Relaxed structures from a DFT study of an O vacancy holding one H in amorphous In-Ga-Zn oxide (In:Ga:Zn = 3:2:1)

They can include metastable forms and reference structures, such as a clean host or a free molecule. Learned potentials proposed many of the starting structures, and made any amorphous part.

A periodic cell (Ga24HIn36O101Zn12, charge +1), relaxed in HSE06:
174
Lattice="12.9878 0 0 0 12.9878 0 0 0 12.9878" pbc="T T T"
O 10.219 11.48 0.142
In 0.528 4.557 0.249
O 0.616 12.03 0.318
O 9.013 9.207 0.394
Ga 10.202 0.281 0.64
O 0.825 2.549 0.789
O 12.35 9.556 0.79
In 2.67 11.921 0.789
O 2.791 5.715 0.888
Ga 4.192 4.447 1.014
Ga 0.464 8.137 0.99
O 5.452 0.585 1.134
In 7.348 1.473 1.222
O 5.542 5.625 1.329
O 10.59 6.836 1.307
O 6.578 8.117 1.315
O 7.433 3.607 1.402
O 11.654 4.03 1.458
O 0.164 6.317 1.474
In 8.615 7.501 1.574
In 5.946 10.149 1.557
Ga 12.438 11.274 1.647
Zn 9.321 10.481 1.824
O 9.38 1.398 1.894
O 3.97 10.853 1.968
In 11.923 2.094 2.136
O 11.6 12.965 2.122
O 7.604 11.28 2.158
Ga 11.569 5.663 2.293
In 2.12 2.447 2.365
O 4.043 3.246 2.432
O 1.602 8.364 2.401
O 2.764 0.426 2.603
In 1.976 6.358 2.805
In 5.585 7.142 2.935
O 10.893 10.639 2.874
Ga 7.349 4.463 3.006
O 0.789 11.012 2.965
In 4.807 0.566 3.08
O 1.517 4.35 3.109
O 7.592 6.282 3.123
O 8.895 8.424 3.446
O 6.888 1.214 3.546
O 0.53 1.68 3.543
O 5.356 9.254 3.545
Zn 9.06 1.741 3.781
O 3.871 6.38 3.842
Ga 3.873 10.496 3.794
O 8.698 3.662 3.94
Ga 0.914 9.358 3.903
Zn 10.84 12.312 3.905
O 12.383 8.247 4.048
Zn 4.092 4.379 4.058
O 11.221 5.576 4.082
In 7.459 12.042 4.069
In 1.286 12.721 4.068
O 11.034 2.475 4.187
O 5.383 11.83 4.209
O 6.016 4.297 4.314
In 10.594 9.135 4.325
O 2.726 9.171 4.608
Ga 10.279 4.119 4.689
O 9.197 12.978 4.684
Ga 8.188 7.241 4.77
O 2.96 11.748 4.948
Zn 1.259 4.465 5.003
O 1.289 6.427 5.011
O 4.583 1.323 5.08
O 12.274 12.769 5.193
In 6.373 2.479 5.335
Zn 12.362 6.825 5.335
O 6.362 7.579 5.28
Ga 6.101 9.419 5.301
O 7.619 10.405 5.4
In 12.538 1.852 5.499
O 3.006 3.694 5.573
In 3.019 7.348 5.71
O 0.484 10.171 5.652
O 10.581 10.673 5.717
O 1.517 0.984 5.923
Ga 3.096 1.893 5.921
O 8.123 5.742 5.929
O 9.429 8.042 6.007
Zn 4.702 12.242 6.163
O 8.101 2.048 6.29
O 0.071 3.71 6.265
Ga 12.174 11.255 6.352
O 10.331 4.089 6.541
In 6.124 5.665 6.483
O 4.878 10.145 6.463
In 2.313 10.478 6.534
Zn 9.014 0.326 6.618
O 4.084 6.009 6.843
O 5.676 3.602 7.001
O 11.552 6.441 7.045
In 9.019 9.883 6.958
Ga 11.946 4.683 7.34
O 2.659 8.619 7.341
O 5.902 0.028 7.49
Ga 9.042 3.024 7.516
In 9.425 6.273 7.452
O 10.232 1.537 7.627
In 3.661 4.123 7.665
O 3.305 1.873 7.76
O 8.774 11.85 7.826
O 0.025 11.863 7.847
O 3.04 11.97 7.839
In 1.552 0.43 8.019
Zn 4.499 9.516 8.222
O 12.942 1.76 8.363
O 7.383 9.567 8.391
O 10.659 10.01 8.415
O 8.668 4.503 8.52
O 6.226 6.137 8.614
In 5.255 1.629 8.714
In 6.772 11.62 8.739
Ga 11.313 1.114 9.014
O 2.068 4.083 9.067
O 12.202 4.482 9.127
O 9.386 7.51 9.117
Zn 1.828 8.415 9.068
O 7.257 2.232 9.246
Ga 0.508 3.204 9.393
O 0.205 7.469 9.413
Ga 9.733 11.37 9.422
O 4.75 3.626 9.493
In 6.824 4.308 9.546
In 11.365 8.397 9.504
O 3.952 8.36 9.663
O 1.625 10.291 9.664
O 5.033 10.817 9.662
Ga 12.957 11.409 9.681
Ga 5.159 6.994 9.794
Ga 8.063 8.595 9.817
O 11.203 12.46 9.806
H 10.648 2.125 10.093
In 3.187 11.935 10.129
O 1.155 12.872 10.195
O 8.079 12.348 10.28
O 4.514 0.603 10.378
Zn 12.969 5.889 10.443
O 9.116 9.984 10.688
In 3.22 4.245 10.816
O 6.542 7.998 10.784
O 12.282 10.084 10.829
In 7.987 1.406 10.993
O 0.21 2.694 11.127
O 4.094 6.103 11.052
In 4.794 9.592 11.411
O 6.605 5.031 11.5
O 10.955 7.691 11.484
O 1.522 5.381 11.592
Zn 1.271 9.809 11.561
In 11.104 3.079 11.708
O 9.041 3.173 11.724
O 11.671 5.079 11.915
O 3.072 10.776 11.949
In 0.706 0.928 12.23
In 8.152 11.231 12.199
In 4.646 1.433 12.327
O 6.577 2.255 12.257
In 10.828 9.592 12.33
Ga 2.885 6.893 12.366
O 1.448 8.08 12.413
Ga 10.376 6.296 12.497
O 6.224 10.626 12.547
O 2.758 0.629 12.616
O 3.803 3.369 12.57
In 6.118 6.798 12.616
O 8.448 0.289 12.742
Ga 7.759 4.174 12.651
O 4.362 8.033 12.73
O 11.496 1.389 12.852
O 8.573 5.971 12.911

A periodic cell (Ga24HIn36O101Zn12, charge +1), relaxed in r2SCAN:
174
Lattice="12.9878 0 0 0 12.9878 0 0 0 12.9878" pbc="T T T"
In 0.393 4.476 0.188
O 10.354 11.475 0.204
O 0.614 11.943 0.229
O 9.021 9.266 0.389
Ga 10.275 0.3 0.603
O 12.365 9.515 0.835
In 2.66 11.907 0.83
O 0.793 2.526 0.852
O 2.936 5.754 0.948
Ga 0.496 8.107 1
O 5.477 0.493 1.146
Ga 4.268 4.422 1.062
In 7.37 1.424 1.242
O 10.654 6.88 1.312
O 5.65 5.574 1.427
O 6.595 8.13 1.358
O 7.504 3.573 1.451
O 0.228 6.285 1.503
O 11.676 4.094 1.586
In 8.648 7.512 1.571
In 5.907 10.163 1.584
Ga 12.442 11.274 1.621
O 9.408 1.35 1.898
Zn 9.334 10.457 1.929
O 3.933 10.807 2.008
O 11.68 0.011 2.132
In 11.927 2.131 2.164
O 7.614 11.284 2.164
In 2.153 2.447 2.366
Ga 11.607 5.74 2.38
O 1.671 8.387 2.383
O 4.148 3.143 2.453
O 2.755 0.408 2.622
In 2.042 6.378 2.806
O 10.948 10.669 2.888
O 0.829 11.028 2.935
Ga 7.334 4.47 3.025
In 5.631 7.151 3.006
In 4.802 0.668 3.082
O 7.687 6.281 3.145
O 1.786 4.351 3.234
O 8.912 8.507 3.423
O 6.896 1.233 3.564
O 0.548 1.744 3.599
O 5.361 9.286 3.612
Zn 9.078 1.75 3.788
Ga 3.855 10.523 3.847
O 3.907 6.41 3.91
O 12.417 8.158 3.943
Ga 0.938 9.348 3.867
Zn 10.85 12.362 3.885
O 8.652 3.643 4.013
Zn 4.045 4.375 4.05
In 7.429 12.072 4.09
In 1.264 12.752 4.077
O 11.02 2.488 4.242
O 11.161 5.613 4.16
O 5.329 11.878 4.23
O 5.993 4.351 4.345
In 10.675 9.124 4.305
O 9.207 0.002 4.696
O 2.727 9.197 4.654
Ga 10.236 4.125 4.762
Ga 8.269 7.222 4.754
O 1.282 6.464 5.04
O 2.902 11.742 5.037
O 4.553 1.394 5.097
Zn 1.294 4.514 5.075
O 12.266 12.786 5.224
O 6.431 7.58 5.264
Ga 6.139 9.415 5.332
In 6.397 2.519 5.37
Zn 12.353 6.842 5.374
O 7.628 10.448 5.446
In 12.546 1.884 5.564
O 0.373 10.095 5.575
O 3.049 3.784 5.68
In 3.015 7.386 5.744
O 10.553 10.694 5.686
O 8.162 5.734 5.95
O 1.531 1.014 5.958
Ga 3.08 1.978 5.975
O 9.54 7.995 5.953
Zn 4.538 12.381 6.122
O 8.115 2.035 6.334
O 0.101 3.753 6.306
Ga 12.141 11.25 6.341
In 6.144 5.699 6.491
Zn 9.043 0.313 6.634
O 10.336 4.044 6.623
O 5.106 10.206 6.654
In 2.078 10.567 6.655
O 4.123 6.127 6.941
In 9.09 9.801 6.933
O 5.719 3.643 7.059
O 11.57 6.454 7.104
O 5.885 0.076 7.384
Ga 11.951 4.685 7.388
O 2.598 8.696 7.382
In 9.437 6.241 7.504
Ga 8.996 2.987 7.638
In 3.715 4.195 7.738
O 10.117 1.482 7.844
O 3.317 1.91 7.816
O 0.248 11.671 7.758
O 8.681 11.769 7.795
O 3.091 12.01 7.854
In 1.577 0.478 8.067
In 6.524 11.253 8.134
Zn 4.288 9.429 8.227
O 12.923 1.77 8.338
O 7.43 9.353 8.261
O 10.706 9.987 8.382
O 8.684 4.515 8.604
In 5.286 1.611 8.745
O 6.254 6.145 8.658
O 2.077 4.22 9.065
H 8.211 0.025 9.177
O 12.227 4.46 9.175
O 9.415 7.514 9.16
Zn 1.844 8.379 9.189
Ga 11.26 1.269 9.264
O 7.286 2.251 9.256
Ga 0.587 3.193 9.358
O 0.238 7.418 9.417
Ga 9.797 11.366 9.365
In 11.404 8.358 9.51
O 4.753 3.608 9.573
In 6.817 4.322 9.611
O 5.044 10.743 9.595
O 11.313 12.42 9.648
O 3.874 8.29 9.726
O 1.667 10.282 9.714
Ga 0.008 11.395 9.66
Ga 5.142 6.968 9.823
Ga 8.054 8.586 9.822
In 3.227 11.927 10.132
O 8.43 12.715 10.073
O 1.177 12.871 10.185
O 4.53 0.591 10.403
Zn 0.031 5.852 10.46
O 9.017 10.098 10.643
O 6.527 8.023 10.801
O 12.291 10.055 10.807
In 3.169 4.213 10.888
In 8.061 1.544 11.08
O 4.14 6.063 11.127
O 0.537 2.789 11.151
In 11.1 2.957 11.276
In 4.832 9.588 11.409
O 10.969 7.665 11.509
O 6.621 5.033 11.582
Zn 1.297 9.889 11.647
O 1.54 5.444 11.682
O 9.07 3.257 11.774
O 11.655 4.975 11.883
O 3.131 10.796 11.973
In 0.707 0.938 12.228
O 6.58 2.243 12.325
In 10.891 9.577 12.349
In 4.654 1.402 12.361
Ga 2.894 6.892 12.401
O 1.471 8.114 12.417
In 8.206 11.131 12.363
Ga 10.431 6.236 12.521
O 3.815 3.346 12.637
O 6.226 10.651 12.567
O 8.479 0.21 12.716
O 2.75 0.637 12.677
Ga 7.814 4.23 12.737
In 6.082 6.792 12.664
O 11.53 1.439 12.794
O 4.369 8.06 12.771
O 8.615 6 12.952

A periodic cell (Ga24HIn36O101Zn12, charge +1), relaxed in HSE06:
174
Lattice="12.9878 0 0 0 12.9878 0 0 0 12.9878" pbc="T T T"
In 0.38 4.461 0.144
O 10.324 11.47 0.21
O 0.628 11.975 0.275
O 9.033 9.253 0.403
Ga 10.252 0.296 0.598
O 0.815 2.536 0.849
O 12.38 9.525 0.848
In 2.674 11.911 0.829
O 2.936 5.766 0.94
Ga 4.264 4.435 1.041
Ga 0.497 8.102 1.01
O 5.468 0.517 1.16
In 7.351 1.431 1.224
O 10.645 6.848 1.309
O 7.506 3.581 1.443
O 5.642 5.589 1.395
O 6.601 8.122 1.366
O 11.688 4.065 1.548
O 0.227 6.272 1.483
In 8.652 7.502 1.579
In 5.912 10.145 1.595
Ga 12.455 11.283 1.647
O 9.347 1.3 1.888
Zn 9.341 10.449 1.934
O 3.942 10.812 2.008
O 11.656 0.011 2.126
In 11.967 2.112 2.125
O 7.61 11.256 2.176
Ga 11.616 5.704 2.346
In 2.17 2.448 2.358
O 4.134 3.17 2.429
O 1.647 8.357 2.41
O 2.784 0.416 2.641
In 2.041 6.354 2.796
O 10.946 10.672 2.905
Ga 7.355 4.461 3.027
In 5.635 7.137 2.998
O 0.832 11.028 2.959
In 4.82 0.644 3.1
O 1.78 4.341 3.238
O 7.674 6.279 3.151
O 8.941 8.471 3.427
O 6.892 1.224 3.58
O 0.572 1.71 3.562
O 5.362 9.276 3.611
Zn 9.069 1.745 3.766
Ga 3.865 10.511 3.844
O 3.91 6.408 3.889
Ga 0.941 9.347 3.886
Zn 10.856 12.373 3.889
O 8.683 3.646 4.002
Zn 4.06 4.374 4.045
O 12.41 8.193 3.997
O 11.206 5.577 4.127
In 7.445 12.072 4.079
In 1.305 12.741 4.08
O 11.044 2.467 4.188
O 5.351 11.865 4.231
O 6.007 4.321 4.319
In 10.665 9.139 4.324
O 2.737 9.19 4.647
O 9.208 0.004 4.699
Ga 10.279 4.099 4.729
Ga 8.261 7.23 4.766
O 1.294 6.461 5.045
O 2.929 11.731 5.043
O 4.568 1.383 5.108
Zn 1.324 4.519 5.09
O 12.288 12.794 5.211
O 6.429 7.591 5.269
Ga 6.153 9.427 5.327
In 6.388 2.526 5.377
Zn 12.355 6.82 5.36
O 7.653 10.439 5.414
In 12.581 1.882 5.489
O 0.411 10.127 5.59
O 3.062 3.764 5.681
In 3.018 7.388 5.728
O 10.58 10.689 5.716
O 1.544 1.011 5.952
Ga 3.098 1.964 5.988
O 8.152 5.761 5.973
O 9.527 8.014 5.965
Zn 4.579 12.364 6.123
O 8.091 2.036 6.343
O 0.087 3.73 6.269
Ga 12.168 11.271 6.331
In 6.143 5.722 6.513
Zn 9.037 0.323 6.637
O 10.345 4.005 6.586
O 5.137 10.217 6.662
In 2.101 10.576 6.661
O 4.112 6.121 6.913
In 9.088 9.818 6.938
O 5.713 3.681 7.035
O 11.546 6.407 7.075
O 5.863 0.067 7.439
Ga 11.943 4.648 7.368
O 2.62 8.707 7.366
In 9.437 6.258 7.51
Ga 9.008 3.003 7.601
In 3.721 4.195 7.73
O 3.316 1.899 7.822
O 0.23 11.688 7.774
O 8.668 11.771 7.789
O 10.088 1.488 7.873
O 3.063 12.009 7.875
In 1.561 0.476 8.065
Zn 4.306 9.433 8.229
In 6.531 11.264 8.176
O 7.433 9.372 8.271
O 12.933 1.766 8.372
O 10.665 9.985 8.421
O 8.673 4.514 8.575
O 6.227 6.145 8.665
In 5.255 1.598 8.786
H 8.236 0.087 9.145
O 2.086 4.192 9.067
O 12.25 4.461 9.148
O 9.41 7.514 9.17
Zn 1.83 8.393 9.153
Ga 11.256 1.274 9.27
O 7.226 2.26 9.291
Ga 0.586 3.189 9.383
O 0.207 7.449 9.415
Ga 9.771 11.383 9.374
In 11.384 8.386 9.544
O 4.744 3.621 9.555
In 6.808 4.325 9.597
O 5.039 10.751 9.611
O 3.879 8.297 9.722
O 1.646 10.283 9.717
Ga 12.979 11.409 9.672
O 11.294 12.427 9.656
Ga 5.144 6.981 9.843
Ga 8.055 8.599 9.825
O 8.413 12.749 10.036
In 3.209 11.92 10.131
O 1.172 12.867 10.201
O 4.489 0.589 10.429
Zn 0.037 5.854 10.426
O 8.979 10.124 10.651
O 6.532 8.025 10.801
O 12.278 10.074 10.829
In 3.178 4.232 10.874
In 8.03 1.544 11.082
O 4.13 6.072 11.127
O 0.52 2.786 11.174
In 11.074 2.944 11.293
In 4.828 9.601 11.413
O 10.95 7.691 11.524
O 6.633 5.046 11.565
Zn 1.3 9.872 11.636
O 1.532 5.44 11.667
O 9.05 3.24 11.781
O 11.632 4.974 11.864
O 3.127 10.804 11.97
In 0.718 0.942 12.239
O 6.559 2.231 12.332
In 4.637 1.411 12.375
Ga 2.903 6.899 12.406
O 1.482 8.115 12.436
In 10.901 9.588 12.38
In 8.198 11.117 12.384
Ga 10.423 6.242 12.51
O 3.82 3.362 12.611
O 6.228 10.628 12.586
O 8.461 0.195 12.688
O 2.748 0.65 12.714
Ga 7.811 4.242 12.732
In 6.095 6.802 12.66
O 11.522 1.44 12.818
O 4.385 8.062 12.751
O 8.611 6.008 12.948
